Relaxed structures from a DFT study of an adlayer of C2H4 on Ir(211)

They can include metastable forms and reference structures, such as a clean host or a free molecule. Learned potentials proposed many of the starting structures, and made any amorphous part.

A slab (C10H20Ir72), relaxed in rev-vdW-DF2 with the first 36 atoms held:
102
Lattice="10.5678 0 0 -2.1136 10.3543 0 0 0 25" pbc="T T F"
Ir 9.511 0.863 6
Ir 7.397 2.589 6
Ir 5.284 4.314 6
Ir 3.17 6.04 6
Ir 1.057 7.766 6
Ir -1.057 9.492 6
Ir 3.523 0 6.788
Ir 1.409 1.726 6.788
Ir -0.705 3.451 6.788
Ir 7.75 5.177 6.788
Ir 5.636 6.903 6.788
Ir 3.523 8.629 6.788
Ir 5.988 0.863 7.575
Ir 3.875 2.589 7.575
Ir 1.761 4.314 7.575
Ir -0.352 6.04 7.575
Ir 8.102 7.766 7.575
Ir 5.988 9.492 7.575
Ir 0 0 8.363
Ir 8.454 1.726 8.363
Ir 6.341 3.451 8.363
Ir 4.227 5.177 8.363
Ir 2.114 6.903 8.363
Ir 0 8.629 8.363
Ir 2.466 0.863 9.151
Ir 0.352 2.589 9.151
Ir 8.806 4.314 9.151
Ir 6.693 6.04 9.151
Ir 4.579 7.766 9.151
Ir 2.466 9.492 9.151
Ir 7.045 0 9.938
Ir 4.932 1.726 9.938
Ir 2.818 3.451 9.938
Ir 0.705 5.177 9.938
Ir -1.409 6.903 9.938
Ir 7.045 8.629 9.938
Ir 9.499 0.84 10.713
Ir 7.391 2.581 10.695
Ir 5.261 4.295 10.714
Ir 3.156 6.02 10.72
Ir 1.034 7.756 10.725
Ir -1.068 9.467 10.73
Ir 1.404 1.71 11.45
Ir 9.854 3.437 11.454
Ir 7.729 5.162 11.459
Ir 5.63 6.898 11.456
Ir 3.496 8.606 11.465
Ir 1.389 10.326 11.473
Ir 6 0.871 12.245
Ir 3.863 2.604 12.301
Ir 1.774 4.323 12.298
Ir -0.342 6.067 12.276
Ir 8.116 7.784 12.314
Ir 6.013 9.489 12.296
Ir 0.016 0.012 13.116
Ir 8.459 1.718 13.109
Ir 6.338 3.446 13.098
Ir 4.234 5.195 13.127
Ir 2.109 6.888 13.099
Ir -0.008 8.619 13.397
Ir 8.773 4.26 13.747
Ir 2.449 0.897 13.772
Ir 0.333 2.573 13.768
Ir 6.661 6.007 13.763
Ir 4.572 7.75 13.771
Ir 2.49 9.469 13.836
Ir 4.933 1.66 14.521
Ir 4.872 10.333 14.528
Ir 2.786 3.439 14.593
Ir 0.572 5.087 14.556
Ir 9.042 6.707 14.595
Ir 7.001 8.569 14.596
C 0.336 8.967 15.509
C 1.803 8.948 15.766
H -0.135 9.933 15.784
H 2.196 7.957 16.03
H -0.226 8.169 16.019
C 7.116 1.075 16.33
H 8.104 1.561 16.336
C 5.974 2.03 16.32
H 6.277 3.087 16.31
C 3.333 4.191 16.527
H 2.143 9.703 16.492
H 4.418 4.177 16.645
C 0.178 5.561 16.582
C -1.215 6.112 16.612
C 7.54 9.22 16.568
C 2.576 2.997 16.702
H 2.874 5.164 16.71
C 6.561 8.194 16.684
H 7.269 10.265 16.723
H 8.597 5.345 16.839
H 8.584 8.997 16.788
H 0.936 6.285 16.923
H 5.526 8.444 16.926
H 3.075 2.065 16.972
H 1.53 3.045 17.008
H 6.858 7.183 16.97
H 7.048 0.295 17.108
H 5.22 1.841 17.103
H 0.298 4.609 17.122
H -1.359 6.985 17.27

A slab (C12H24Ir72), relaxed in rev-vdW-DF2 with the first 36 atoms held:
108
Lattice="10.5678 0 0 -2.1136 10.3543 0 0 0 25" pbc="T T F"
Ir 9.511 0.863 6
Ir 7.397 2.589 6
Ir 5.284 4.314 6
Ir 3.17 6.04 6
Ir 1.057 7.766 6
Ir -1.057 9.492 6
Ir 3.523 0 6.788
Ir 1.409 1.726 6.788
Ir -0.705 3.451 6.788
Ir 7.75 5.177 6.788
Ir 5.636 6.903 6.788
Ir 3.523 8.629 6.788
Ir 5.988 0.863 7.575
Ir 3.875 2.589 7.575
Ir 1.761 4.314 7.575
Ir -0.352 6.04 7.575
Ir 8.102 7.766 7.575
Ir 5.988 9.492 7.575
Ir 0 0 8.363
Ir 8.454 1.726 8.363
Ir 6.341 3.451 8.363
Ir 4.227 5.177 8.363
Ir 2.114 6.903 8.363
Ir 0 8.629 8.363
Ir 2.466 0.863 9.151
Ir 0.352 2.589 9.151
Ir 8.806 4.314 9.151
Ir 6.693 6.04 9.151
Ir 4.579 7.766 9.151
Ir 2.466 9.492 9.151
Ir 7.045 0 9.938
Ir 4.932 1.726 9.938
Ir 2.818 3.451 9.938
Ir 0.705 5.177 9.938
Ir -1.409 6.903 9.938
Ir 7.045 8.629 9.938
Ir 9.51 0.858 10.714
Ir 7.392 2.585 10.709
Ir 5.283 4.31 10.714
Ir 3.165 6.036 10.709
Ir 1.056 7.761 10.714
Ir -1.062 9.488 10.709
Ir 1.396 1.698 11.515
Ir 9.843 3.434 11.496
Ir 7.737 5.15 11.515
Ir 5.616 6.885 11.496
Ir 3.51 8.601 11.515
Ir 1.389 10.337 11.496
Ir 1.758 4.31 12.25
Ir 8.099 7.762 12.25
Ir 5.986 0.859 12.25
Ir 3.885 2.596 12.271
Ir -0.342 6.048 12.271
Ir 5.998 9.499 12.271
Ir 8.435 1.708 13.069
Ir 6.335 3.444 13.097
Ir 4.208 5.159 13.069
Ir 2.107 6.895 13.097
Ir -0.019 8.611 13.069
Ir 8.448 10.347 13.097
Ir 2.504 0.874 13.883
Ir 0.321 2.589 13.87
Ir 8.845 4.325 13.883
Ir 6.662 6.041 13.87
Ir 4.618 7.777 13.883
Ir 2.435 9.492 13.87
Ir 4.966 1.719 14.564
Ir 2.768 3.438 14.571
Ir 0.739 5.17 14.564
Ir 9.108 6.889 14.571
Ir 7.079 8.622 14.564
Ir 4.881 10.341 14.571
C 10.023 2.45 15.827
C 5.796 5.901 15.827
C 1.569 9.352 15.828
C 2.582 0.022 15.854
H 9.666 1.414 15.901
C 8.923 3.473 15.854
H 5.439 4.865 15.901
C 4.696 6.924 15.854
H 1.212 8.317 15.901
H 7.921 3.05 15.979
H 3.694 6.502 15.978
H -0.533 9.953 15.979
C 6.813 0.696 16.55
C 5.714 1.714 16.535
C 2.586 4.147 16.55
C 1.487 5.165 16.535
C 8.926 7.598 16.55
C 7.827 8.617 16.535
H 2.745 0.838 16.573
H 0.259 2.631 16.554
H 9.086 4.289 16.573
H 6.6 6.082 16.554
H 4.858 7.74 16.573
H 2.373 9.534 16.555
H 6.039 2.738 16.776
H 1.812 6.189 16.776
H 8.152 9.64 16.777
H 7.792 1.076 16.875
H 3.564 4.527 16.875
H -0.663 7.978 16.875
H 4.836 1.448 17.148
H 2.334 3.228 17.11
H 0.608 4.898 17.148
H 8.674 6.68 17.109
H 6.949 8.35 17.148
H 4.448 10.132 17.11

A slab (C12H24Ir72), relaxed in rev-vdW-DF2 with the first 36 atoms held:
108
Lattice="10.5678 0 0 -2.1136 10.3543 0 0 0 25" pbc="T T F"
Ir 9.511 0.863 6
Ir 7.397 2.589 6
Ir 5.284 4.314 6
Ir 3.17 6.04 6
Ir 1.057 7.766 6
Ir -1.057 9.492 6
Ir 3.523 0 6.788
Ir 1.409 1.726 6.788
Ir -0.705 3.451 6.788
Ir 7.75 5.177 6.788
Ir 5.636 6.903 6.788
Ir 3.523 8.629 6.788
Ir 5.988 0.863 7.575
Ir 3.875 2.589 7.575
Ir 1.761 4.314 7.575
Ir -0.352 6.04 7.575
Ir 8.102 7.766 7.575
Ir 5.988 9.492 7.575
Ir 0 0 8.363
Ir 8.454 1.726 8.363
Ir 6.341 3.451 8.363
Ir 4.227 5.177 8.363
Ir 2.114 6.903 8.363
Ir 0 8.629 8.363
Ir 2.466 0.863 9.151
Ir 0.352 2.589 9.151
Ir 8.806 4.314 9.151
Ir 6.693 6.04 9.151
Ir 4.579 7.766 9.151
Ir 2.466 9.492 9.151
Ir 7.045 0 9.938
Ir 4.932 1.726 9.938
Ir 2.818 3.451 9.938
Ir 0.705 5.177 9.938
Ir -1.409 6.903 9.938
Ir 7.045 8.629 9.938
Ir 9.51 0.858 10.714
Ir 7.392 2.585 10.709
Ir 5.283 4.31 10.714
Ir 3.165 6.036 10.709
Ir 1.056 7.761 10.714
Ir -1.062 9.488 10.709
Ir 1.396 1.699 11.515
Ir 9.843 3.434 11.496
Ir 7.737 5.15 11.515
Ir 5.616 6.885 11.496
Ir 3.51 8.601 11.515
Ir 1.388 10.337 11.497
Ir 5.985 0.859 12.25
Ir 3.884 2.596 12.271
Ir 1.758 4.31 12.25
Ir -0.343 6.047 12.271
Ir 8.098 7.761 12.25
Ir 5.998 9.499 12.271
Ir 8.435 1.708 13.07
Ir 6.335 3.444 13.097
Ir 4.208 5.159 13.07
Ir 2.107 6.895 13.098
Ir -0.019 8.61 13.07
Ir 8.448 10.347 13.098
Ir 2.504 0.875 13.884
Ir 0.321 2.589 13.87
Ir 8.845 4.326 13.883
Ir 6.661 6.041 13.87
Ir 4.618 7.777 13.883
Ir 2.434 9.492 13.869
Ir 4.966 1.719 14.564
Ir 2.768 3.44 14.573
Ir 0.74 5.172 14.565
Ir 9.109 6.892 14.573
Ir 7.08 8.623 14.564
Ir 4.881 10.342 14.572
C 10.026 2.452 15.828
C 5.798 5.905 15.829
C 1.573 9.355 15.829
C 2.588 0.026 15.857
H 9.666 1.418 15.903
C 8.928 3.479 15.856
H 5.44 4.87 15.904
C 4.698 6.929 15.856
H 1.214 8.319 15.904
H 7.926 3.06 15.987
H 3.696 6.508 15.988
H -0.528 9.96 15.99
C 6.812 0.701 16.55
C 5.709 1.716 16.536
C 1.481 5.163 16.538
C 7.822 8.615 16.537
H 2.756 0.844 16.571
H 0.262 2.63 16.556
C 2.583 4.147 16.551
H 9.097 4.298 16.569
H 6.602 6.086 16.555
C 8.924 7.598 16.552
H 4.864 7.748 16.57
H 2.378 9.535 16.554
H 6.029 2.74 16.782
H 1.802 6.186 16.786
H 8.145 9.638 16.783
H 7.789 1.086 16.873
H 3.56 4.532 16.877
H -0.667 7.982 16.878
H 4.831 1.443 17.146
H 2.335 3.228 17.111
H 0.603 4.889 17.148
H 8.674 6.679 17.112
H 6.944 8.344 17.148
H 4.451 10.137 17.111

A slab (C12H24Ir72), relaxed in rev-vdW-DF2 with the first 36 atoms held:
108
Lattice="10.5678 0 0 -2.1136 10.3543 0 0 0 25" pbc="T T F"
Ir 9.511 0.863 6
Ir 7.397 2.589 6
Ir 5.284 4.314 6
Ir 3.17 6.04 6
Ir 1.057 7.766 6
Ir -1.057 9.492 6
Ir 3.523 0 6.788
Ir 1.409 1.726 6.788
Ir -0.705 3.451 6.788
Ir 7.75 5.177 6.788
Ir 5.636 6.903 6.788
Ir 3.523 8.629 6.788
Ir 5.988 0.863 7.575
Ir 3.875 2.589 7.575
Ir 1.761 4.314 7.575
Ir -0.352 6.04 7.575
Ir 8.102 7.766 7.575
Ir 5.988 9.492 7.575
Ir 0 0 8.363
Ir 8.454 1.726 8.363
Ir 6.341 3.451 8.363
Ir 4.227 5.177 8.363
Ir 2.114 6.903 8.363
Ir 0 8.629 8.363
Ir 2.466 0.863 9.151
Ir 0.352 2.589 9.151
Ir 8.806 4.314 9.151
Ir 6.693 6.04 9.151
Ir 4.579 7.766 9.151
Ir 2.466 9.492 9.151
Ir 7.045 0 9.938
Ir 4.932 1.726 9.938
Ir 2.818 3.451 9.938
Ir 0.705 5.177 9.938
Ir -1.409 6.903 9.938
Ir 7.045 8.629 9.938
Ir 9.503 0.844 10.714
Ir 7.393 2.58 10.692
Ir 5.263 4.296 10.708
Ir 3.159 6.024 10.716
Ir 1.034 7.758 10.722
Ir -1.069 9.47 10.728
Ir 1.393 1.721 11.476
Ir 9.867 3.422 11.488
Ir 7.735 5.161 11.454
Ir 5.628 6.898 11.455
Ir 3.494 8.605 11.461
Ir 1.388 10.333 11.473
Ir 6.002 0.867 12.247
Ir 3.862 2.609 12.297
Ir 1.755 4.299 12.312
Ir -0.343 6.065 12.265
Ir 8.115 7.794 12.321
Ir 6.014 9.485 12.305
Ir 0.012 0.001 13.071
Ir 8.441 1.711 13.074
Ir 6.34 3.444 13.098
Ir 4.242 5.199 13.109
Ir 2.107 6.883 13.109
Ir -0.009 8.632 13.38
Ir 8.766 4.288 13.738
Ir 2.485 0.915 13.771
Ir 6.678 5.987 13.75
Ir 4.549 7.751 13.756
Ir 2.485 9.482 13.824
Ir 0.31 2.563 14.021
Ir 4.947 1.67 14.531
Ir 4.868 10.311 14.544
Ir 2.855 3.508 14.603
Ir 0.628 5.19 14.55
Ir 9.052 6.722 14.595
Ir 6.957 8.512 14.618
C 0.316 9.041 15.482
H 10.368 0.5 15.75
H -0.128 10.025 15.729
C 1.781 9.017 15.756
C 0.224 1.489 15.919
H 8.859 2.482 15.913
C 9.938 2.611 16.006
H 2.176 8.035 16.042
H -0.282 8.29 16.02
H 1.179 1.51 16.443
C 5.901 1.888 16.401
H 6.381 2.879 16.416
C 3.626 4.441 16.372
H 4.714 4.357 16.41
C 6.871 0.758 16.491
H 3.248 5.463 16.46
H 2.11 9.788 16.47
H -0.328 3.467 16.603
C 0.351 5.822 16.555
C -1.103 6.186 16.613
C 6.41 7.818 16.604
C 7.303 8.918 16.71
H 7.879 1.053 16.812
C 2.8 3.346 16.756
H 1.011 6.674 16.768
H 6.764 6.799 16.776
H 5.346 7.967 16.799
H 8.821 5.33 16.87
H 8.349 8.754 16.978
H 6.914 9.884 17.025
H 5.089 1.849 17.146
H 3.248 2.416 17.108
H 4.399 10.27 17.109
H 1.809 3.539 17.166
H 0.647 4.987 17.21
H -1.345 7.032 17.276

A slab (C12H24Ir72), relaxed in rev-vdW-DF2 with the first 36 atoms held:
108
Lattice="10.5678 0 0 -2.1136 10.3543 0 0 0 25" pbc="T T F"
Ir 9.511 0.863 6
Ir 7.397 2.589 6
Ir 5.284 4.314 6
Ir 3.17 6.04 6
Ir 1.057 7.766 6
Ir -1.057 9.492 6
Ir 3.523 0 6.788
Ir 1.409 1.726 6.788
Ir -0.705 3.451 6.788
Ir 7.75 5.177 6.788
Ir 5.636 6.903 6.788
Ir 3.523 8.629 6.788
Ir 5.988 0.863 7.575
Ir 3.875 2.589 7.575
Ir 1.761 4.314 7.575
Ir -0.352 6.04 7.575
Ir 8.102 7.766 7.575
Ir 5.988 9.492 7.575
Ir 0 0 8.363
Ir 8.454 1.726 8.363
Ir 6.341 3.451 8.363
Ir 4.227 5.177 8.363
Ir 2.114 6.903 8.363
Ir 0 8.629 8.363
Ir 2.466 0.863 9.151
Ir 0.352 2.589 9.151
Ir 8.806 4.314 9.151
Ir 6.693 6.04 9.151
Ir 4.579 7.766 9.151
Ir 2.466 9.492 9.151
Ir 7.045 0 9.938
Ir 4.932 1.726 9.938
Ir 2.818 3.451 9.938
Ir 0.705 5.177 9.938
Ir -1.409 6.903 9.938
Ir 7.045 8.629 9.938
Ir 9.503 0.863 10.716
Ir 7.393 2.565 10.721
Ir 5.273 4.303 10.698
Ir 3.154 6.032 10.722
Ir 1.051 7.749 10.716
Ir -1.068 9.492 10.697
Ir 1.378 1.726 11.484
Ir 9.852 3.445 11.51
Ir 7.741 5.156 11.484
Ir 5.608 6.885 11.498
Ir 3.515 8.598 11.486
Ir 1.398 10.332 11.453
Ir 3.887 2.594 12.243
Ir 8.109 7.779 12.239
Ir 6.021 0.855 12.306
Ir 1.769 4.315 12.287
Ir -0.345 6.031 12.281
Ir 5.982 9.499 12.303
Ir 6.328 3.435 13.05
Ir 10.566 0.001 13.099
Ir 8.467 1.728 13.098
Ir 4.224 5.148 13.06
Ir -0.009 8.639 13.101
Ir 2.11 6.917 13.216
Ir 2.453 0.841 13.76
Ir 6.695 6.028 13.839
Ir 2.437 9.53 13.768
Ir 0.345 2.59 13.896
Ir 8.762 4.343 13.871
Ir 4.589 7.728 13.88
Ir 4.851 1.662 14.543
Ir 2.848 3.346 14.546
Ir 9.132 6.922 14.528
Ir 7.062 8.558 14.547
Ir 0.671 5.099 14.637
Ir 4.921 10.329 14.612
C 2.239 7 15.324
C 3.692 6.968 15.664
H 1.711 7.891 15.704
H 7.448 3.212 15.826
C 7.775 4.256 15.792
C 6.636 5.223 15.799
H 4.067 5.954 15.828
H 5.654 4.749 15.902
H 1.681 6.115 15.862
C 0.07 2.651 16.032
H 9.592 2.375 16.195
C 8.139 8.867 16.347
H 8.465 9.918 16.339
H 0.741 1.882 16.442
C -1.297 7.894 16.381
C 7.651 0.681 16.545
C 4.711 2.306 16.541
C 0.386 4.054 16.462
H 6.745 6.046 16.521
H 3.949 7.612 16.512
H -0.303 8.357 16.47
C 3.506 3.183 16.553
H 8.521 4.464 16.564
H 8.73 0.595 16.666
C 4.729 9.882 16.718
H 7.245 1.663 16.782
H 5.638 2.82 16.828
H 3.683 4.201 16.936
H -0.423 4.565 17.001
H 5.212 8.941 16.983
H 4.593 1.377 17.123
H 2.657 2.719 17.078
H 1.3 4.14 17.059
H -1.417 7.082 17.119
H 7.373 8.693 17.123
H 3.693 9.974 17.051

A slab (C14H28Ir72), relaxed in rev-vdW-DF2 with the first 36 atoms held:
114
Lattice="10.5678 0 0 -2.1136 10.3543 0 0 0 25" pbc="T T F"
Ir 9.511 0.863 6
Ir 7.397 2.589 6
Ir 5.284 4.314 6
Ir 3.17 6.04 6
Ir 1.057 7.766 6
Ir -1.057 9.492 6
Ir 3.523 0 6.788
Ir 1.409 1.726 6.788
Ir -0.705 3.451 6.788
Ir 7.75 5.177 6.788
Ir 5.636 6.903 6.788
Ir 3.523 8.629 6.788
Ir 5.988 0.863 7.575
Ir 3.875 2.589 7.575
Ir 1.761 4.314 7.575
Ir -0.352 6.04 7.575
Ir 8.102 7.766 7.575
Ir 5.988 9.492 7.575
Ir 0 0 8.363
Ir 8.454 1.726 8.363
Ir 6.341 3.451 8.363
Ir 4.227 5.177 8.363
Ir 2.114 6.903 8.363
Ir 0 8.629 8.363
Ir 2.466 0.863 9.151
Ir 0.352 2.589 9.151
Ir 8.806 4.314 9.151
Ir 6.693 6.04 9.151
Ir 4.579 7.766 9.151
Ir 2.466 9.492 9.151
Ir 7.045 0 9.938
Ir 4.932 1.726 9.938
Ir 2.818 3.451 9.938
Ir 0.705 5.177 9.938
Ir -1.409 6.903 9.938
Ir 7.045 8.629 9.938
Ir 9.506 0.863 10.714
Ir 7.401 2.572 10.714
Ir 5.283 4.313 10.689
Ir 3.153 6.036 10.726
Ir 1.055 7.755 10.717
Ir -1.062 9.491 10.704
Ir 1.383 1.713 11.507
Ir 9.86 3.444 11.511
Ir 7.741 5.154 11.486
Ir 5.601 6.894 11.5
Ir 3.497 8.61 11.523
Ir 1.395 10.326 11.49
Ir 3.877 2.579 12.23
Ir 8.097 7.775 12.238
Ir 6.01 0.835 12.309
Ir 1.775 4.308 12.287
Ir -0.342 6.031 12.274
Ir 5.981 9.502 12.31
Ir 6.324 3.429 13.038
Ir 4.235 5.146 13.049
Ir 8.467 1.732 13.087
Ir -0.026 8.615 13.063
Ir 8.438 10.349 13.093
Ir 2.126 6.924 13.248
Ir 2.458 0.87 13.825
Ir 6.697 6.032 13.826
Ir 0.342 2.584 13.9
Ir 8.773 4.352 13.856
Ir 4.599 7.752 13.875
Ir 2.407 9.55 13.89
Ir 4.933 1.762 14.542
Ir 9.146 6.93 14.537
Ir 7.064 0.003 14.627
Ir 2.889 3.386 14.555
Ir 0.644 5.091 14.618
Ir 7.071 8.556 14.576
C 2.396 6.604 15.325
H 2.393 5.461 15.508
C 3.786 7.049 15.7
C 2.396 0.158 15.813
H 7.427 3.192 15.751
C 7.768 4.23 15.759
H 5.656 4.716 15.841
C 6.635 5.198 15.77
C 1.399 9.523 15.806
H 1.64 7.097 15.941
H 0.988 8.516 15.867
H -0.707 10.061 15.94
C 0.053 2.684 16.039
H 4.433 6.255 16.085
H 9.574 2.417 16.189
H 3.736 7.876 16.415
C 7.822 0.715 16.503
H 2.531 0.986 16.515
H 0.712 1.923 16.474
C 3.605 3.313 16.55
C 0.358 4.091 16.453
H 6.726 6 16.514
C 7.849 8.449 16.546
H 8.897 0.557 16.571
C 4.768 2.373 16.552
H 8.503 4.404 16.55
C 8.999 7.49 16.555
H 2.165 9.685 16.574
H 7.498 1.73 16.727
C 4.819 9.996 16.754
H 5.712 2.828 16.881
H 3.856 4.335 16.875
H -0.621 7.928 16.9
H 8.124 9.469 16.854
H 1.276 4.197 17.042
H -0.451 4.612 16.981
H 5.216 9.022 17.035
H 4.582 1.449 17.124
H 2.75 2.941 17.136
H 8.802 6.557 17.109
H 6.986 8.1 17.139
H 3.828 10.214 17.155

A slab (C14H28Ir72), relaxed in rev-vdW-DF2 with the first 36 atoms held:
114
Lattice="10.5678 0 0 -2.1136 10.3543 0 0 0 25" pbc="T T F"
Ir 9.511 0.863 6
Ir 7.397 2.589 6
Ir 5.284 4.314 6
Ir 3.17 6.04 6
Ir 1.057 7.766 6
Ir -1.057 9.492 6
Ir 3.523 0 6.788
Ir 1.409 1.726 6.788
Ir -0.705 3.451 6.788
Ir 7.75 5.177 6.788
Ir 5.636 6.903 6.788
Ir 3.523 8.629 6.788
Ir 5.988 0.863 7.575
Ir 3.875 2.589 7.575
Ir 1.761 4.314 7.575
Ir -0.352 6.04 7.575
Ir 8.102 7.766 7.575
Ir 5.988 9.492 7.575
Ir 0 0 8.363
Ir 8.454 1.726 8.363
Ir 6.341 3.451 8.363
Ir 4.227 5.177 8.363
Ir 2.114 6.903 8.363
Ir 0 8.629 8.363
Ir 2.466 0.863 9.151
Ir 0.352 2.589 9.151
Ir 8.806 4.314 9.151
Ir 6.693 6.04 9.151
Ir 4.579 7.766 9.151
Ir 2.466 9.492 9.151
Ir 7.045 0 9.938
Ir 4.932 1.726 9.938
Ir 2.818 3.451 9.938
Ir 0.705 5.177 9.938
Ir -1.409 6.903 9.938
Ir 7.045 8.629 9.938
Ir 9.494 0.85 10.737
Ir 7.398 2.568 10.716
Ir 5.281 4.316 10.68
Ir 3.152 6.037 10.705
Ir 1.048 7.746 10.713
Ir -1.063 9.491 10.715
Ir 1.401 1.698 11.456
Ir 9.851 3.423 11.476
Ir 7.73 5.162 11.467
Ir 5.611 6.896 11.482
Ir 3.523 8.623 11.509
Ir 1.408 10.314 11.485
Ir 3.883 2.586 12.236
Ir 6.005 0.864 12.309
Ir 1.735 4.327 12.309
Ir -0.344 6.048 12.302
Ir 8.097 7.803 12.259
Ir 5.977 9.518 12.334
Ir 6.315 3.448 13.042
Ir 4.208 5.141 13.021
Ir 2.115 6.905 13.079
Ir -0.012 8.611 13.075
Ir 10.55 0.005 13.273
Ir 8.399 1.787 13.399
Ir 2.513 0.841 13.799
Ir 0.389 2.602 13.776
Ir 8.788 4.382 13.759
Ir 6.67 6.013 13.827
Ir 4.593 7.677 13.875
Ir 2.452 9.455 13.863
Ir 2.828 3.414 14.528
Ir 4.853 1.741 14.56
Ir 0.666 5.158 14.613
Ir 9.079 6.885 14.559
Ir 7.01 8.529 14.58
Ir 4.826 10.265 14.688
C 0.302 0.735 15.275
H 0.2 1.88 15.5
C 8.204 2.328 15.524
H 7.462 3.138 15.604
C 1.677 0.351 15.668
C 5.843 5.662 15.745
H 10.012 0.361 15.838
H 5.573 4.603 15.77
H 3.708 6.064 15.753
C 4.669 6.588 15.752
H 9.169 2.689 15.899
C 2.461 8.966 15.94
H -0.343 9.634 15.867
H 2.425 7.877 16.013
C 7.715 1.121 16.238
H 1.555 9.414 16.365
C 3.715 9.587 16.437
H 2.117 0.95 16.48
H 6.604 5.878 16.506
C 4.546 2.35 16.561
C 3.408 3.318 16.552
C 1.087 5.769 16.631
H 4.714 7.332 16.553
C 8.779 7.458 16.575
C 7.56 8.326 16.615
H 8.501 0.534 16.735
C 0.218 4.643 16.663
H 0.697 6.764 16.84
H 5.489 2.781 16.935
H 0.618 3.666 16.941
H 3.687 4.323 16.897
H -0.841 4.774 16.894
H 2.138 5.638 16.89
H -0.881 7.973 16.925
H 6.95 1.357 16.983
H 4.418 8.922 16.955
H 5.637 0.093 17.078
H 4.314 1.42 17.105
H 2.525 2.967 17.111
H 8.666 6.503 17.117
H 6.693 7.858 17.107
H 7.743 9.308 17.076

A slab (C14H28Ir72), relaxed in rev-vdW-DF2 with the first 36 atoms held:
114
Lattice="10.5678 0 0 -2.1136 10.3543 0 0 0 25" pbc="T T F"
Ir 9.511 0.863 6
Ir 7.397 2.589 6
Ir 5.284 4.314 6
Ir 3.17 6.04 6
Ir 1.057 7.766 6
Ir -1.057 9.492 6
Ir 3.523 0 6.788
Ir 1.409 1.726 6.788
Ir -0.705 3.451 6.788
Ir 7.75 5.177 6.788
Ir 5.636 6.903 6.788
Ir 3.523 8.629 6.788
Ir 5.988 0.863 7.575
Ir 3.875 2.589 7.575
Ir 1.761 4.314 7.575
Ir -0.352 6.04 7.575
Ir 8.102 7.766 7.575
Ir 5.988 9.492 7.575
Ir 0 0 8.363
Ir 8.454 1.726 8.363
Ir 6.341 3.451 8.363
Ir 4.227 5.177 8.363
Ir 2.114 6.903 8.363
Ir 0 8.629 8.363
Ir 2.466 0.863 9.151
Ir 0.352 2.589 9.151
Ir 8.806 4.314 9.151
Ir 6.693 6.04 9.151
Ir 4.579 7.766 9.151
Ir 2.466 9.492 9.151
Ir 7.045 0 9.938
Ir 4.932 1.726 9.938
Ir 2.818 3.451 9.938
Ir 0.705 5.177 9.938
Ir -1.409 6.903 9.938
Ir 7.045 8.629 9.938
Ir 9.507 0.864 10.711
Ir 7.396 2.58 10.716
Ir 5.27 4.317 10.715
Ir 3.165 6.025 10.723
Ir 1.055 7.764 10.698
Ir -1.066 9.496 10.7
Ir 1.391 1.706 11.511
Ir -0.7 3.439 11.51
Ir 7.728 5.152 11.483
Ir 5.61 6.879 11.501
Ir 3.52 8.609 11.498
Ir 1.401 10.335 11.487
Ir 8.098 7.764 12.243
Ir 6.01 0.845 12.299
Ir 3.878 2.591 12.257
Ir 1.79 4.316 12.308
Ir -0.348 6.022 12.257
Ir 5.992 9.511 12.307
Ir 2.076 6.911 13.045
Ir -0.028 8.604 13.041
Ir 10.548 0.003 13.088
Ir 8.457 1.741 13.088
Ir 6.314 3.444 13.064
Ir 4.175 5.218 13.361
Ir 8.778 4.34 13.842
Ir 4.626 7.817 13.838
Ir 2.428 9.488 13.849
Ir 2.469 0.805 13.852
Ir 0.338 2.574 13.901
Ir 6.72 6.025 13.851
Ir 4.923 1.714 14.544
Ir -1.39 6.928 14.535
Ir 7.069 0.028 14.625
Ir 2.812 3.276 14.604
Ir 0.66 5.116 14.589
Ir 7.103 8.574 14.574
C 3.696 5.781 15.412
H 2.587 5.736 15.554
H 7.512 3.165 15.785
C 7.869 4.196 15.768
C 6.747 5.172 15.799
C 4.171 7.144 15.757
H 1.207 8.188 15.814
C 1.493 9.249 15.755
H -0.643 9.702 15.799
C 0.331 10.193 15.762
H 5.789 4.666 15.928
C 0.079 2.705 16.042
H 4.183 5.029 16.029
H 9.595 2.473 16.209
H 3.408 7.781 16.21
C 0.444 4.112 16.428
H 5.075 7.12 16.378
H 2.511 0.605 16.54
C 7.821 0.722 16.515
H 0.712 1.921 16.477
H 8.626 4.372 16.537
H 6.862 5.974 16.538
C 7.883 8.435 16.546
H 2.249 9.484 16.513
H 8.9 0.586 16.574
C 4.703 2.165 16.586
C 3.404 2.904 16.625
C 9.019 7.457 16.562
H 7.472 1.726 16.753
C 4.842 9.982 16.751
H 5.563 2.757 16.934
H -0.593 7.87 16.911
H 8.173 9.452 16.852
H 1.385 4.19 16.985
H -0.332 4.663 16.979
H 5.253 9.012 17.014
H 4.675 1.203 17.121
H 2.583 2.315 17.056
H 8.802 6.524 17.107
H 7.016 8.103 17.144
H 3.457 3.865 17.156
H 3.849 10.171 17.157
